Relaxed structures from a DFT study of an adlayer of OH on Ir(111)

They can include metastable forms and reference structures, such as a clean host or a free molecule. Learned potentials proposed many of the starting structures, and made any amorphous part.

A slab (H10Ir96O10), relaxed in rev-vdW-DF2 with the first 64 atoms held:
116
Lattice="10.9144 0 0 -5.4572 9.4522 0 0 0 27.5" pbc="T T F"
Ir 1.364 0.788 6
Ir 4.093 0.788 6
Ir 6.822 0.788 6
Ir 9.55 0.788 6
Ir 0 3.151 6
Ir 2.729 3.151 6
Ir 5.457 3.151 6
Ir 8.186 3.151 6
Ir -1.364 5.514 6
Ir 1.364 5.514 6
Ir 4.093 5.514 6
Ir 6.822 5.514 6
Ir -2.729 7.877 6
Ir 0 7.877 6
Ir 2.729 7.877 6
Ir 5.457 7.877 6
Ir 0 0 8.228
Ir 2.729 0 8.228
Ir 5.457 0 8.228
Ir 8.186 0 8.228
Ir -1.364 2.363 8.228
Ir 1.364 2.363 8.228
Ir 4.093 2.363 8.228
Ir 6.822 2.363 8.228
Ir -2.729 4.726 8.228
Ir 0 4.726 8.228
Ir 2.729 4.726 8.228
Ir 5.457 4.726 8.228
Ir -4.093 7.089 8.228
Ir -1.364 7.089 8.228
Ir 1.364 7.089 8.228
Ir 4.093 7.089 8.228
Ir 0 1.575 10.456
Ir 2.729 1.575 10.456
Ir 5.457 1.575 10.456
Ir 8.186 1.575 10.456
Ir -1.364 3.938 10.456
Ir 1.364 3.938 10.456
Ir 4.093 3.938 10.456
Ir 6.822 3.938 10.456
Ir -2.729 6.301 10.456
Ir 0 6.301 10.456
Ir 2.729 6.301 10.456
Ir 5.457 6.301 10.456
Ir -4.093 8.665 10.456
Ir -1.364 8.665 10.456
Ir 1.364 8.665 10.456
Ir 4.093 8.665 10.456
Ir 1.364 0.788 12.684
Ir 4.093 0.788 12.684
Ir 6.822 0.788 12.684
Ir 9.55 0.788 12.684
Ir 0 3.151 12.684
Ir 2.729 3.151 12.684
Ir 5.457 3.151 12.684
Ir 8.186 3.151 12.684
Ir -1.364 5.514 12.684
Ir 1.364 5.514 12.684
Ir 4.093 5.514 12.684
Ir 6.822 5.514 12.684
Ir -2.729 7.877 12.684
Ir 0 7.877 12.684
Ir 2.729 7.877 12.684
Ir 5.457 7.877 12.684
Ir 10.9 0.008 14.941
Ir -1.343 2.346 14.934
Ir 4.084 2.365 14.876
Ir 6.847 2.36 14.885
Ir 5.46 4.729 14.864
Ir 8.188 4.719 14.911
Ir -4.08 7.107 14.879
Ir 4.112 7.071 14.896
Ir -2.74 9.444 14.885
Ir 0.015 9.414 14.881
Ir 2.736 9.443 14.943
Ir 1.374 2.362 14.969
Ir 0.029 4.726 14.952
Ir 2.735 4.713 14.99
Ir -1.354 7.071 14.974
Ir 1.37 7.067 14.954
Ir 5.487 1.554 16.963
Ir 5.547 6.302 17.05
Ir -0.025 1.589 17.127
Ir 2.785 1.553 17.095
Ir 8.182 1.572 17.142
Ir 4.148 3.934 17.112
Ir 6.828 3.898 17.066
Ir -1.394 3.951 17.059
Ir -2.737 6.295 17.136
Ir 2.817 6.297 17.122
Ir 4.1 8.602 17.098
Ir -4.104 8.702 17.068
Ir -1.385 8.687 17.103
Ir 1.319 8.694 17.093
Ir 1.399 3.943 17.161
Ir -0.024 6.31 17.173
O 3.606 0.491 18.753
O 5.503 3.82 18.772
O 6.824 6.221 18.755
O 3.528 7.424 18.759
O 8.126 1.541 19.134
O -0.047 1.57 19.139
O 1.26 3.902 19.133
H 2.688 7.891 19.14
O 1.384 8.68 19.119
O -4.058 8.767 19.118
H 2.782 0.027 19.165
H 5.521 2.955 19.235
O 0.041 6.281 19.153
H -4.125 7.144 19.172
H 0.768 0.042 19.388
H 7.204 0.126 19.387
H 9.079 1.56 19.426
H 0.42 2.418 19.407
H 0.855 4.776 19.408
H 0.4 7.15 19.462

A slab (H10Ir96O10), relaxed in rev-vdW-DF2 with the first 64 atoms held:
116
Lattice="10.9144 0 0 -5.4572 9.4522 0 0 0 27.5" pbc="T T F"
Ir 1.364 0.788 6
Ir 4.093 0.788 6
Ir 6.822 0.788 6
Ir 9.55 0.788 6
Ir 0 3.151 6
Ir 2.729 3.151 6
Ir 5.457 3.151 6
Ir 8.186 3.151 6
Ir -1.364 5.514 6
Ir 1.364 5.514 6
Ir 4.093 5.514 6
Ir 6.822 5.514 6
Ir -2.729 7.877 6
Ir 0 7.877 6
Ir 2.729 7.877 6
Ir 5.457 7.877 6
Ir 0 0 8.228
Ir 2.729 0 8.228
Ir 5.457 0 8.228
Ir 8.186 0 8.228
Ir -1.364 2.363 8.228
Ir 1.364 2.363 8.228
Ir 4.093 2.363 8.228
Ir 6.822 2.363 8.228
Ir -2.729 4.726 8.228
Ir 0 4.726 8.228
Ir 2.729 4.726 8.228
Ir 5.457 4.726 8.228
Ir -4.093 7.089 8.228
Ir -1.364 7.089 8.228
Ir 1.364 7.089 8.228
Ir 4.093 7.089 8.228
Ir 0 1.575 10.456
Ir 2.729 1.575 10.456
Ir 5.457 1.575 10.456
Ir 8.186 1.575 10.456
Ir -1.364 3.938 10.456
Ir 1.364 3.938 10.456
Ir 4.093 3.938 10.456
Ir 6.822 3.938 10.456
Ir -2.729 6.301 10.456
Ir 0 6.301 10.456
Ir 2.729 6.301 10.456
Ir 5.457 6.301 10.456
Ir -4.093 8.665 10.456
Ir -1.364 8.665 10.456
Ir 1.364 8.665 10.456
Ir 4.093 8.665 10.456
Ir 1.364 0.788 12.684
Ir 4.093 0.788 12.684
Ir 6.822 0.788 12.684
Ir 9.55 0.788 12.684
Ir 0 3.151 12.684
Ir 2.729 3.151 12.684
Ir 5.457 3.151 12.684
Ir 8.186 3.151 12.684
Ir -1.364 5.514 12.684
Ir 1.364 5.514 12.684
Ir 4.093 5.514 12.684
Ir 6.822 5.514 12.684
Ir -2.729 7.877 12.684
Ir 0 7.877 12.684
Ir 2.729 7.877 12.684
Ir 5.457 7.877 12.684
Ir 8.196 0.001 14.887
Ir 6.824 2.339 14.913
Ir 1.365 2.353 14.939
Ir 4.095 2.351 14.868
Ir -2.699 4.719 14.911
Ir 2.726 4.705 14.907
Ir 5.45 4.717 14.899
Ir -4.088 7.095 14.888
Ir 1.346 7.065 14.926
Ir 4.116 7.082 14.906
Ir -2.737 9.434 14.895
Ir 0.025 9.42 14.903
Ir -1.353 2.357 14.954
Ir 0.001 4.715 14.966
Ir -1.363 7.078 14.966
Ir 5.443 9.449 14.956
Ir 6.795 3.892 17.013
Ir 2.775 6.25 17.022
Ir 0.03 1.555 17.118
Ir 2.775 1.56 17.064
Ir 5.474 1.561 17.109
Ir 8.17 1.609 17.117
Ir 1.392 3.921 17.115
Ir 4.118 3.941 17.13
Ir -1.404 3.967 17.118
Ir -2.778 6.331 17.102
Ir 5.478 6.294 17.11
Ir 4.056 8.65 17.107
Ir -4.088 8.687 17.102
Ir -1.326 8.665 17.113
Ir 1.417 8.654 17.106
Ir 0.027 6.306 17.16
O 4.117 0.813 18.458
O 6.791 6.144 18.757
O 2.725 8.472 18.773
O 0.092 1.544 19.134
O 8.27 1.573 19.14
O -1.564 4.011 19.082
O 0.001 6.217 19.14
O -4.061 8.659 19.088
O 1.468 3.885 19.158
H 6.767 7.068 19.191
H 2.707 9.36 19.241
O 3.961 3.823 19.276
H 0.877 0.004 19.395
H -0.867 1.554 19.4
H 0.924 3.083 19.413
H 2.905 3.8 19.395
H -1.222 4.897 19.383
H 0.668 5.525 19.393
H 8.311 2.504 19.465
H 4.291 2.943 19.552

A slab (H10Ir96O10), relaxed in rev-vdW-DF2 with the first 64 atoms held:
116
Lattice="10.9144 0 0 -5.4572 9.4522 0 0 0 27.5" pbc="T T F"
Ir 1.364 0.788 6
Ir 4.093 0.788 6
Ir 6.822 0.788 6
Ir 9.55 0.788 6
Ir 0 3.151 6
Ir 2.729 3.151 6
Ir 5.457 3.151 6
Ir 8.186 3.151 6
Ir -1.364 5.514 6
Ir 1.364 5.514 6
Ir 4.093 5.514 6
Ir 6.822 5.514 6
Ir -2.729 7.877 6
Ir 0 7.877 6
Ir 2.729 7.877 6
Ir 5.457 7.877 6
Ir 0 0 8.228
Ir 2.729 0 8.228
Ir 5.457 0 8.228
Ir 8.186 0 8.228
Ir -1.364 2.363 8.228
Ir 1.364 2.363 8.228
Ir 4.093 2.363 8.228
Ir 6.822 2.363 8.228
Ir -2.729 4.726 8.228
Ir 0 4.726 8.228
Ir 2.729 4.726 8.228
Ir 5.457 4.726 8.228
Ir -4.093 7.089 8.228
Ir -1.364 7.089 8.228
Ir 1.364 7.089 8.228
Ir 4.093 7.089 8.228
Ir 0 1.575 10.456
Ir 2.729 1.575 10.456
Ir 5.457 1.575 10.456
Ir 8.186 1.575 10.456
Ir -1.364 3.938 10.456
Ir 1.364 3.938 10.456
Ir 4.093 3.938 10.456
Ir 6.822 3.938 10.456
Ir -2.729 6.301 10.456
Ir 0 6.301 10.456
Ir 2.729 6.301 10.456
Ir 5.457 6.301 10.456
Ir -4.093 8.665 10.456
Ir -1.364 8.665 10.456
Ir 1.364 8.665 10.456
Ir 4.093 8.665 10.456
Ir 1.364 0.788 12.684
Ir 4.093 0.788 12.684
Ir 6.822 0.788 12.684
Ir 9.55 0.788 12.684
Ir 0 3.151 12.684
Ir 2.729 3.151 12.684
Ir 5.457 3.151 12.684
Ir 8.186 3.151 12.684
Ir -1.364 5.514 12.684
Ir 1.364 5.514 12.684
Ir 4.093 5.514 12.684
Ir 6.822 5.514 12.684
Ir -2.729 7.877 12.684
Ir 0 7.877 12.684
Ir 2.729 7.877 12.684
Ir 5.457 7.877 12.684
Ir 1.371 2.34 14.938
Ir 6.812 2.339 14.897
Ir -1.34 2.352 14.932
Ir 4.091 2.37 14.876
Ir -2.703 4.705 14.908
Ir 0.003 4.718 14.929
Ir 2.74 4.737 14.921
Ir 5.453 4.729 14.9
Ir -4.086 7.093 14.883
Ir -1.349 7.054 14.94
Ir -2.73 9.441 14.895
Ir 0.02 9.432 14.898
Ir 2.746 9.42 14.928
Ir 5.456 9.444 14.943
Ir 1.383 7.077 14.978
Ir 4.113 7.086 14.962
Ir 8.141 1.587 17.049
Ir 1.391 3.924 17.048
Ir 6.847 3.873 17.024
Ir -1.361 8.627 17.018
Ir 0.026 1.586 17.132
Ir 2.788 1.603 17.085
Ir 5.45 1.588 17.116
Ir 4.134 3.973 17.093
Ir -2.755 6.302 17.106
Ir -0.022 6.284 17.134
Ir 2.761 6.279 17.147
Ir 5.535 6.305 17.087
Ir -4.046 8.711 17.099
Ir 1.346 8.671 17.138
Ir 4.08 8.681 17.121
Ir -1.366 3.927 17.156
O 4.106 1.414 18.739
O 6.835 6.15 18.758
O -0.044 1.515 19.13
O -1.243 3.885 19.135
O 4.167 3.921 19.075
O 2.885 6.215 19.13
O -0.057 6.301 19.093
O -3.906 8.67 19.083
O 1.29 8.654 19.104
O 3.984 8.722 19.114
H 4.093 2.333 19.187
H -4.075 7.066 19.198
H 9.908 0.111 19.393
H -0.427 2.397 19.419
H -0.827 4.739 19.431
H 3.666 4.733 19.389
H 3.419 6.994 19.424
H 0.51 7.061 19.405
H 2.238 8.772 19.393
H 1.146 0.034 19.46

A slab (H12Ir96O12), relaxed in rev-vdW-DF2 with the first 64 atoms held:
120
Lattice="10.9144 0 0 -5.4572 9.4522 0 0 0 27.5" pbc="T T F"
Ir 1.364 0.788 6
Ir 4.093 0.788 6
Ir 6.822 0.788 6
Ir 9.55 0.788 6
Ir 0 3.151 6
Ir 2.729 3.151 6
Ir 5.457 3.151 6
Ir 8.186 3.151 6
Ir -1.364 5.514 6
Ir 1.364 5.514 6
Ir 4.093 5.514 6
Ir 6.822 5.514 6
Ir -2.729 7.877 6
Ir 0 7.877 6
Ir 2.729 7.877 6
Ir 5.457 7.877 6
Ir 0 0 8.228
Ir 2.729 0 8.228
Ir 5.457 0 8.228
Ir 8.186 0 8.228
Ir -1.364 2.363 8.228
Ir 1.364 2.363 8.228
Ir 4.093 2.363 8.228
Ir 6.822 2.363 8.228
Ir -2.729 4.726 8.228
Ir 0 4.726 8.228
Ir 2.729 4.726 8.228
Ir 5.457 4.726 8.228
Ir -4.093 7.089 8.228
Ir -1.364 7.089 8.228
Ir 1.364 7.089 8.228
Ir 4.093 7.089 8.228
Ir 0 1.575 10.456
Ir 2.729 1.575 10.456
Ir 5.457 1.575 10.456
Ir 8.186 1.575 10.456
Ir -1.364 3.938 10.456
Ir 1.364 3.938 10.456
Ir 4.093 3.938 10.456
Ir 6.822 3.938 10.456
Ir -2.729 6.301 10.456
Ir 0 6.301 10.456
Ir 2.729 6.301 10.456
Ir 5.457 6.301 10.456
Ir -4.093 8.665 10.456
Ir -1.364 8.665 10.456
Ir 1.364 8.665 10.456
Ir 4.093 8.665 10.456
Ir 1.364 0.788 12.684
Ir 4.093 0.788 12.684
Ir 6.822 0.788 12.684
Ir 9.55 0.788 12.684
Ir 0 3.151 12.684
Ir 2.729 3.151 12.684
Ir 5.457 3.151 12.684
Ir 8.186 3.151 12.684
Ir -1.364 5.514 12.684
Ir 1.364 5.514 12.684
Ir 4.093 5.514 12.684
Ir 6.822 5.514 12.684
Ir -2.729 7.877 12.684
Ir 0 7.877 12.684
Ir 2.729 7.877 12.684
Ir 5.457 7.877 12.684
Ir 0.018 -0.001 14.887
Ir 6.819 2.326 14.929
Ir -1.356 2.37 14.873
Ir -2.71 4.725 14.887
Ir 0.02 4.72 14.949
Ir 5.441 4.697 14.897
Ir -4.085 7.096 14.873
Ir 4.091 7.052 14.929
Ir -2.708 9.446 14.949
Ir 2.712 9.424 14.897
Ir 4.091 2.335 14.966
Ir 1.375 2.35 14.955
Ir 2.73 4.698 14.957
Ir -1.354 7.077 14.955
Ir 1.363 7.061 14.966
Ir 0.001 9.424 14.957
Ir 6.84 3.9 17.009
Ir 4.111 8.626 17.009
Ir -0.06 1.586 17.079
Ir 2.713 1.577 17.132
Ir 5.512 1.569 17.139
Ir 8.234 1.585 17.086
Ir 1.354 3.935 17.129
Ir 4.153 3.946 17.128
Ir -1.405 3.98 17.081
Ir -2.788 6.312 17.079
Ir -0.015 6.303 17.132
Ir 2.784 6.295 17.139
Ir 5.506 6.311 17.086
Ir -4.133 8.706 17.081
Ir -1.375 8.661 17.129
Ir 1.424 8.672 17.128
O 9.559 1.431 18.747
O 6.83 6.157 18.747
O 5.521 1.494 19.128
O 2.605 1.552 19.084
O -1.515 3.937 19.059
O 1.377 3.899 19.089
O 4.295 3.918 19.094
O 2.792 6.221 19.128
O -0.123 6.278 19.084
O -1.352 8.625 19.089
O 1.566 8.644 19.094
O -4.244 8.663 19.059
H -1.355 2.366 19.169
H -4.084 7.091 19.169
H 4.487 0.049 19.382
H 2.227 2.438 19.369
H -0.949 4.68 19.402
H 1.76 4.775 19.382
H -0.501 7.164 19.369
H -3.678 9.407 19.401
H 6.762 0.073 19.454
H 5.121 2.342 19.457
H 4.034 4.799 19.454
H 2.393 7.068 19.458

A slab (H12Ir96O12), relaxed in rev-vdW-DF2 with the first 64 atoms held:
120
Lattice="10.9144 0 0 -5.4572 9.4522 0 0 0 27.5" pbc="T T F"
Ir 1.364 0.788 6
Ir 4.093 0.788 6
Ir 6.822 0.788 6
Ir 9.55 0.788 6
Ir 0 3.151 6
Ir 2.729 3.151 6
Ir 5.457 3.151 6
Ir 8.186 3.151 6
Ir -1.364 5.514 6
Ir 1.364 5.514 6
Ir 4.093 5.514 6
Ir 6.822 5.514 6
Ir -2.729 7.877 6
Ir 0 7.877 6
Ir 2.729 7.877 6
Ir 5.457 7.877 6
Ir 0 0 8.228
Ir 2.729 0 8.228
Ir 5.457 0 8.228
Ir 8.186 0 8.228
Ir -1.364 2.363 8.228
Ir 1.364 2.363 8.228
Ir 4.093 2.363 8.228
Ir 6.822 2.363 8.228
Ir -2.729 4.726 8.228
Ir 0 4.726 8.228
Ir 2.729 4.726 8.228
Ir 5.457 4.726 8.228
Ir -4.093 7.089 8.228
Ir -1.364 7.089 8.228
Ir 1.364 7.089 8.228
Ir 4.093 7.089 8.228
Ir 0 1.575 10.456
Ir 2.729 1.575 10.456
Ir 5.457 1.575 10.456
Ir 8.186 1.575 10.456
Ir -1.364 3.938 10.456
Ir 1.364 3.938 10.456
Ir 4.093 3.938 10.456
Ir 6.822 3.938 10.456
Ir -2.729 6.301 10.456
Ir 0 6.301 10.456
Ir 2.729 6.301 10.456
Ir 5.457 6.301 10.456
Ir -4.093 8.665 10.456
Ir -1.364 8.665 10.456
Ir 1.364 8.665 10.456
Ir 4.093 8.665 10.456
Ir 1.364 0.788 12.684
Ir 4.093 0.788 12.684
Ir 6.822 0.788 12.684
Ir 9.55 0.788 12.684
Ir 0 3.151 12.684
Ir 2.729 3.151 12.684
Ir 5.457 3.151 12.684
Ir 8.186 3.151 12.684
Ir -1.364 5.514 12.684
Ir 1.364 5.514 12.684
Ir 4.093 5.514 12.684
Ir 6.822 5.514 12.684
Ir -2.729 7.877 12.684
Ir 0 7.877 12.684
Ir 2.729 7.877 12.684
Ir 5.457 7.877 12.684
Ir 2.722 0.002 14.887
Ir -1.353 2.343 14.948
Ir 6.824 2.336 14.935
Ir 4.096 2.372 14.878
Ir -2.723 4.718 14.86
Ir 5.467 4.708 14.93
Ir -4.097 7.104 14.877
Ir -1.359 7.053 14.929
Ir 0.029 9.433 14.898
Ir 2.742 9.416 14.949
Ir 5.453 9.446 14.937
Ir 1.367 2.358 14.956
Ir 0.002 4.7 14.957
Ir 2.719 4.719 14.966
Ir 1.366 7.061 14.961
Ir 4.1 7.074 14.953
Ir -1.363 8.63 17.008
Ir 8.18 1.506 17.094
Ir 0.003 1.58 17.119
Ir 2.795 1.585 17.077
Ir 5.419 1.579 17.1
Ir 1.348 3.925 17.137
Ir 6.871 3.898 17.074
Ir -1.421 3.964 17.101
Ir 4.147 3.966 17.103
Ir -0.039 6.301 17.147
Ir 2.759 6.27 17.12
Ir 5.531 6.296 17.082
Ir -2.767 6.362 17.098
Ir 4.101 8.631 17.128
Ir -4.05 8.73 17.076
Ir 1.323 8.67 17.119
O 4.09 1.414 18.744
O 8.175 3.974 18.73
O 6.78 6.259 18.747
O 8.187 1.502 19.12
O 0.012 1.554 19.101
H 8.167 3.028 19.141
O 1.246 3.857 19.125
O 4.206 3.904 19.082
O 0.035 6.284 19.149
O 2.845 6.265 19.121
H -4.151 7.207 19.146
O 4.136 8.548 19.058
O -3.957 8.738 19.056
O 1.223 8.697 19.082
H 4.077 2.349 19.176
H 3.633 7.718 19.333
H 0.889 0.003 19.382
H 7.164 0.06 19.392
H 9.12 1.274 19.388
H 0.467 2.414 19.373
H 0.722 4.645 19.422
H 3.602 4.618 19.419
H 1.904 6.334 19.42
H 0.136 7.218 19.458

A slab (H12Ir96O12), relaxed in rev-vdW-DF2 with the first 64 atoms held:
120
Lattice="10.9144 0 0 -5.4572 9.4522 0 0 0 27.5" pbc="T T F"
Ir 1.364 0.788 6
Ir 4.093 0.788 6
Ir 6.822 0.788 6
Ir 9.55 0.788 6
Ir 0 3.151 6
Ir 2.729 3.151 6
Ir 5.457 3.151 6
Ir 8.186 3.151 6
Ir -1.364 5.514 6
Ir 1.364 5.514 6
Ir 4.093 5.514 6
Ir 6.822 5.514 6
Ir -2.729 7.877 6
Ir 0 7.877 6
Ir 2.729 7.877 6
Ir 5.457 7.877 6
Ir 0 0 8.228
Ir 2.729 0 8.228
Ir 5.457 0 8.228
Ir 8.186 0 8.228
Ir -1.364 2.363 8.228
Ir 1.364 2.363 8.228
Ir 4.093 2.363 8.228
Ir 6.822 2.363 8.228
Ir -2.729 4.726 8.228
Ir 0 4.726 8.228
Ir 2.729 4.726 8.228
Ir 5.457 4.726 8.228
Ir -4.093 7.089 8.228
Ir -1.364 7.089 8.228
Ir 1.364 7.089 8.228
Ir 4.093 7.089 8.228
Ir 0 1.575 10.456
Ir 2.729 1.575 10.456
Ir 5.457 1.575 10.456
Ir 8.186 1.575 10.456
Ir -1.364 3.938 10.456
Ir 1.364 3.938 10.456
Ir 4.093 3.938 10.456
Ir 6.822 3.938 10.456
Ir -2.729 6.301 10.456
Ir 0 6.301 10.456
Ir 2.729 6.301 10.456
Ir 5.457 6.301 10.456
Ir -4.093 8.665 10.456
Ir -1.364 8.665 10.456
Ir 1.364 8.665 10.456
Ir 4.093 8.665 10.456
Ir 1.364 0.788 12.684
Ir 4.093 0.788 12.684
Ir 6.822 0.788 12.684
Ir 9.55 0.788 12.684
Ir 0 3.151 12.684
Ir 2.729 3.151 12.684
Ir 5.457 3.151 12.684
Ir 8.186 3.151 12.684
Ir -1.364 5.514 12.684
Ir 1.364 5.514 12.684
Ir 4.093 5.514 12.684
Ir 6.822 5.514 12.684
Ir -2.729 7.877 12.684
Ir 0 7.877 12.684
Ir 2.729 7.877 12.684
Ir 5.457 7.877 12.684
Ir 6.818 2.343 14.949
Ir 9.552 2.348 14.942
Ir 4.096 2.365 14.886
Ir -2.725 4.743 14.894
Ir 5.468 4.708 14.923
Ir -4.093 7.101 14.887
Ir -1.337 7.073 14.879
Ir 1.37 7.076 14.948
Ir 4.077 7.091 14.916
Ir -2.73 9.446 14.912
Ir 0.007 9.433 14.943
Ir 2.725 9.436 14.949
Ir 5.449 9.447 14.923
Ir 1.369 2.35 14.95
Ir 0.008 4.698 14.95
Ir 2.727 4.716 14.956
Ir 5.504 6.287 17.033
Ir 8.181 1.532 17.095
Ir 0.001 1.575 17.11
Ir 2.789 1.568 17.09
Ir 5.413 1.585 17.115
Ir 1.369 3.897 17.121
Ir -1.421 3.959 17.094
Ir 4.154 3.972 17.103
Ir 6.864 3.977 17.119
Ir 0.051 6.244 17.103
Ir 2.768 6.277 17.111
Ir -2.715 6.356 17.084
Ir -1.36 8.584 17.066
Ir 4.092 8.63 17.12
Ir -4.123 8.69 17.072
Ir 1.33 8.679 17.135
O 4.064 1.452 18.764
O 8.18 4.039 18.765
O -2.019 7.487 18.762
O 4.102 8.553 19.044
O -4.133 8.683 19.047
O 0.026 1.549 19.102
O 8.214 1.55 19.118
O 1.292 3.813 19.105
O 4.198 3.944 19.09
O 0.144 6.145 19.095
O 2.811 6.297 19.111
O 1.301 8.724 19.072
H 4.055 2.397 19.173
H 8.159 3.087 19.16
H -2.816 8.002 19.169
H 3.618 7.707 19.317
H 0.897 0.079 19.368
H 7.252 0.093 19.359
H 9.156 1.345 19.377
H 0.497 2.408 19.358
H 0.752 4.609 19.381
H 3.552 4.627 19.411
H 1.868 6.465 19.392
H -0.63 6.666 19.428

A slab (H12Ir96O12), relaxed in rev-vdW-DF2 with the first 64 atoms held:
120
Lattice="10.9144 0 0 -5.4572 9.4522 0 0 0 27.5" pbc="T T F"
Ir 1.364 0.788 6
Ir 4.093 0.788 6
Ir 6.822 0.788 6
Ir 9.55 0.788 6
Ir 0 3.151 6
Ir 2.729 3.151 6
Ir 5.457 3.151 6
Ir 8.186 3.151 6
Ir -1.364 5.514 6
Ir 1.364 5.514 6
Ir 4.093 5.514 6
Ir 6.822 5.514 6
Ir -2.729 7.877 6
Ir 0 7.877 6
Ir 2.729 7.877 6
Ir 5.457 7.877 6
Ir 0 0 8.228
Ir 2.729 0 8.228
Ir 5.457 0 8.228
Ir 8.186 0 8.228
Ir -1.364 2.363 8.228
Ir 1.364 2.363 8.228
Ir 4.093 2.363 8.228
Ir 6.822 2.363 8.228
Ir -2.729 4.726 8.228
Ir 0 4.726 8.228
Ir 2.729 4.726 8.228
Ir 5.457 4.726 8.228
Ir -4.093 7.089 8.228
Ir -1.364 7.089 8.228
Ir 1.364 7.089 8.228
Ir 4.093 7.089 8.228
Ir 0 1.575 10.456
Ir 2.729 1.575 10.456
Ir 5.457 1.575 10.456
Ir 8.186 1.575 10.456
Ir -1.364 3.938 10.456
Ir 1.364 3.938 10.456
Ir 4.093 3.938 10.456
Ir 6.822 3.938 10.456
Ir -2.729 6.301 10.456
Ir 0 6.301 10.456
Ir 2.729 6.301 10.456
Ir 5.457 6.301 10.456
Ir -4.093 8.665 10.456
Ir -1.364 8.665 10.456
Ir 1.364 8.665 10.456
Ir 4.093 8.665 10.456
Ir 1.364 0.788 12.684
Ir 4.093 0.788 12.684
Ir 6.822 0.788 12.684
Ir 9.55 0.788 12.684
Ir 0 3.151 12.684
Ir 2.729 3.151 12.684
Ir 5.457 3.151 12.684
Ir 8.186 3.151 12.684
Ir -1.364 5.514 12.684
Ir 1.364 5.514 12.684
Ir 4.093 5.514 12.684
Ir 6.822 5.514 12.684
Ir -2.729 7.877 12.684
Ir 0 7.877 12.684
Ir 2.729 7.877 12.684
Ir 5.457 7.877 12.684
Ir 0.007 0.002 14.94
Ir 6.819 2.327 14.924
Ir 9.564 2.331 14.929
Ir 4.092 2.371 14.887
Ir -2.719 4.72 14.859
Ir 0.024 4.718 14.917
Ir 5.443 4.727 14.883
Ir -4.092 7.109 14.876
Ir -1.361 7.063 14.936
Ir -2.71 9.44 14.937
Ir 0.005 9.419 14.943
Ir 1.377 2.347 14.959
Ir 2.72 4.728 14.951
Ir 1.366 7.084 14.967
Ir 4.096 7.09 14.95
Ir 2.734 9.44 14.963
Ir -1.404 3.947 17.035
Ir 6.849 3.895 17.01
Ir -0.007 1.589 17.12
Ir 2.793 1.584 17.101
Ir 5.419 1.61 17.112
Ir 8.168 1.589 17.132
Ir 1.361 3.928 17.124
Ir 4.14 3.994 17.082
Ir -2.752 6.252 17.098
Ir -0.007 6.267 17.128
Ir 2.76 6.288 17.117
Ir 5.539 6.289 17.067
Ir -1.371 8.598 17.102
Ir 4.109 8.645 17.118
Ir -4.081 8.694 17.095
Ir 1.356 8.692 17.134
O 6.859 6.125 18.726
O 4.081 1.56 18.786
O 8.17 1.592 19.101
O -0.072 1.653 19.078
O 1.266 3.866 19.111
O 4.222 4.01 19.071
O 0.075 6.249 19.111
O 2.807 6.321 19.114
H -4.047 7.11 19.125
O -1.383 8.416 19.051
O -4.11 8.571 19.086
O 4.164 8.576 19.069
O 1.373 8.769 19.063
H 4.074 2.524 19.174
H 7.345 0.143 19.335
H 0.448 2.478 19.348
H 3.656 7.749 19.344
H 9.134 1.559 19.375
H 0.743 4.657 19.407
H 3.588 4.703 19.397
H 1.862 6.479 19.392
H -0.423 7.064 19.416
H -5.039 8.805 19.372
H -1.342 9.335 19.417
